Relaxed surfaces of CuTlAs (P4/nmm)

Miller indices refer to the conventional cell with roughly a = 4.0 Å, c = 8.5 Å. A slab's termination, or an adsorbate's site, needn't be the most stable one. Unless it was free, the lattice is the bulk crystal's, which may come from another functional.

A (001) slab (4 As, 4 Cu and 4 Tl atoms), relaxed in r2SCAN:
12
Lattice="3.9174 0 0 0 3.9174 0 0 0 28.9988" pbc="T T F"
Tl 0.979 0.979 7.232
As 2.938 2.938 8.713
Cu 2.938 0.979 10.184
Cu 0.979 2.938 10.184
As 0.979 0.979 11.671
Tl 2.938 2.938 13.178
Tl 0.979 0.979 15.821
As 2.938 2.938 17.328
Cu 2.938 0.979 18.814
Cu 0.979 2.938 18.814
As 0.979 0.979 20.286
Tl 2.938 2.938 21.766
